Relaxed point defects in Pb3Br7 (C2/m)

Each is one defect in a periodic cell, named by the atoms that it adds and removes. Nearby atoms may have rearranged, and its site needn't be the most stable one. Unless it was free, the lattice is the bulk crystal's, which may come from another functional.

One interstitial H atom (Br42HPb18, charge +1), loosely relaxed in r2SCAN+rVV10:
61
Lattice="0.3662 -4.3569 -8.4539 -0.3662 -8.7138 8.4539 -17.216 -2.1784 0.0029" pbc="T T T"
Br 0.331 -4.37 -8.41
Pb -7.545 -4.381 -6.55
Br -14.552 -8.726 -6.019
Br -9.413 -6.546 -5.462
Br -2.088 -4.325 -5.416
Pb -12.522 -6.557 -5.252
Br -5.108 -6.532 -5.188
Br 0.148 -4.385 -4.19
Br -16.928 -10.897 -4.116
Pb -4.427 -8.796 -3.329
Br -11.707 -8.732 -3.278
Br -11.74 -4.394 -3.259
Pb -4.455 -4.321 -3.237
Br -7.427 -8.713 -3.093
Br -7.461 -4.379 -3.085
Br -14.736 -10.958 -2.957
Br -14.847 -6.649 -2.965
H -0.995 -5.618 -2.997
Br -2.333 -2.221 -2.382
Br -2.001 -6.477 -2.31
Pb -9.284 -10.898 -2.02
Pb -9.347 -6.538 -1.979
Pb -14.953 -4.392 -0.464
Pb -14.989 -13.133 -0.425
Pb -14.921 -8.785 -0.421
Br -4.106 -8.523 -0.078
Br -7.09 -2.219 -0.072
Br -10.075 -13.08 -0.035
Br -4.259 -13.057 0.029
Br -12.983 -10.957 0.043
Br -7.074 -10.856 -0.047
Br -10.12 -8.743 -0.004
Br -12.983 -6.56 -0.001
Br -7.134 -6.565 -0.042
Br -4.171 -4.451 0.044
Br -10.114 -4.362 -0.021
Br -12.978 -2.193 0.006
Br -17.214 -10.911 0.081
Br -17.214 -6.528 0.08
Pb -2.29 -10.813 0.478
Pb -2.309 -2.155 0.527
Pb -2.177 -6.451 0.914
Pb -7.971 -8.747 1.95
Pb -7.939 -4.382 1.904
Br -14.95 -13.12 2.473
Br -14.926 -8.73 2.462
Br -9.797 -10.941 2.999
Br -9.787 -6.544 3.011
Br -2.435 -8.752 3.075
Br -2.363 -4.254 3.112
Pb -12.934 -10.928 3.232
Pb -12.896 -6.548 3.194
Br -5.504 -10.939 3.309
Br -5.459 -6.527 3.261
Br -17.381 -10.925 4.295
Br -12.068 -8.731 5.163
Pb -4.647 -8.74 5.327
Br -7.796 -8.712 5.392
Br -15.173 -10.912 5.472
Br -2.68 -6.556 6.038
Pb -9.675 -10.873 6.422

One interstitial H atom (Br42HPb18, charge -1), loosely relaxed in r2SCAN+rVV10:
61
Lattice="0.3662 -4.3569 -8.4539 -0.3662 -8.7138 8.4539 -17.216 -2.1784 0.0029" pbc="T T T"
Br 0.305 -4.368 -8.431
Pb -12.342 -6.15 -5.485
Br -9.324 -6.518 -5.375
Br -2.063 -4.364 -5.394
Br -5.118 -6.546 -5.171
Br -16.996 -6.587 -4.138
Br -11.615 -8.81 -3.249
Pb -4.303 -8.711 -3.176
Pb -4.284 -4.365 -3.207
Br -11.79 -4.339 -3.103
Br -14.776 -10.906 -3.044
Br -7.432 -8.685 -3.027
Br -14.798 -6.586 -2.996
Br -7.417 -4.368 -3.006
Br -2.321 -10.885 -2.351
Br -2.313 -6.552 -2.363
Br -2.312 -2.183 -2.365
Pb -9.442 -10.883 -2.117
Pb -9.34 -6.546 -1.981
Pb -15.035 -13.082 -0.517
Pb -14.949 -8.692 -0.458
Pb -14.918 -4.391 -0.49
Br -12.993 -10.943 -0.088
Br -12.944 -6.559 -0.073
Br -12.981 -2.115 -0.091
Br -10.011 -13.068 -0.001
Br -4.255 -13.058 0.025
Br -7.104 -10.885 -0.027
Br -4.259 -8.696 0.036
Br -0.063 -8.699 -0.015
Br -7.119 -6.539 -0.022
Br -4.249 -4.359 0.032
Br -0.033 -4.345 0.024
Br -7.089 -2.19 -0.035
Br -10.091 -8.739 0.056
Br -10.075 -4.321 0.055
Pb -2.301 -10.88 0.585
Pb -2.286 -6.525 0.565
Pb -2.297 -2.16 0.565
Pb -7.82 -13.056 1.92
Pb -7.859 -8.74 1.937
Pb -7.874 -4.375 1.984
H -12.052 -13.046 2.246
Br -15.111 -13.053 2.401
Br -14.871 -8.699 2.38
Br -14.851 -4.348 2.363
Pb -12.716 -11.253 2.966
Br -9.704 -6.541 3.02
Br -9.678 -10.93 3.078
Br -2.441 -8.682 3.056
Br -2.425 -4.352 3.059
Pb -12.901 -6.528 3.202
Br -5.483 -10.901 3.288
Br -5.501 -6.518 3.289
Br -17.37 -6.538 4.237
Br -17.377 -10.827 4.31
Br -11.959 -8.627 5.181
Pb -4.649 -8.715 5.251
Br -7.777 -8.707 5.415
Br -15.183 -10.835 5.463
Pb -9.661 -10.851 6.451

One interstitial H atom (Br42HPb18, atomic moments summing to 0.8 μB), loosely relaxed in r2SCAN+rVV10:
61
Lattice="0.3662 -4.3569 -8.4539 -0.3662 -8.7138 8.4539 -17.216 -2.1784 0.0029" pbc="T T T"
Br 0.337 -4.392 -8.392
Pb -7.568 -4.379 -6.524
Br -14.536 -8.716 -5.949
Br -2.405 -4.342 -5.587
Br -9.401 -6.563 -5.436
Br -5.206 -6.603 -5.183
Pb -12.546 -6.572 -5.144
Br 0.138 -4.492 -4.157
Br -16.996 -10.876 -4.144
Pb -4.326 -8.746 -3.256
H -0.75 -5.372 -3.297
Br -11.63 -4.33 -3.262
Pb -4.373 -4.339 -3.296
Br -11.593 -8.773 -3.25
Br -7.465 -4.367 -3.066
Br -7.417 -8.735 -3.048
Br -14.792 -10.924 -2.914
Br -14.466 -6.591 -2.791
Br -2.243 -6.478 -2.372
Br -2.342 -2.229 -2.437
Pb -9.29 -10.9 -2.021
Pb -9.296 -6.547 -1.982
Pb -14.985 -13.13 -0.409
Pb -14.898 -8.723 -0.424
Pb -14.875 -4.429 -0.434
Br -4.315 -13.055 -0.142
Br -10.099 -13.082 -0.007
Br -7.11 -10.89 -0.038
Br -10.1 -8.744 0.004
Br -0.004 -8.724 0.049
Br -4.211 -8.648 0.005
Br -7.112 -6.561 -0.033
Br -17.195 -6.542 0.025
Br -10.092 -4.359 -0.007
Br -12.97 -2.194 0.042
Br -7.11 -2.208 -0.044
Br -12.982 -10.958 0.061
Br -4.245 -4.381 0.054
Br -12.896 -6.569 0.207
Pb -2.313 -10.875 0.49
Pb -2.363 -2.122 0.507
Pb -2.254 -6.48 0.629
Pb -7.944 -8.747 1.965
Pb -7.916 -4.372 1.956
Br -14.976 -13.155 2.511
Br -14.946 -8.732 2.501
Br -9.803 -10.916 3.006
Br -2.392 -8.73 3.023
Br -9.796 -6.568 3.019
Br -2.371 -4.284 3.056
Pb -12.944 -10.925 3.248
Br -5.461 -6.485 3.25
Br -5.602 -10.875 3.27
Pb -12.926 -6.573 3.282
Br -17.388 -10.934 4.283
Br -12.063 -8.792 5.206
Pb -4.643 -8.715 5.22
Br -7.785 -8.702 5.394
Br -15.177 -10.946 5.507
Br -2.656 -6.54 6.025
Pb -9.672 -10.895 6.434
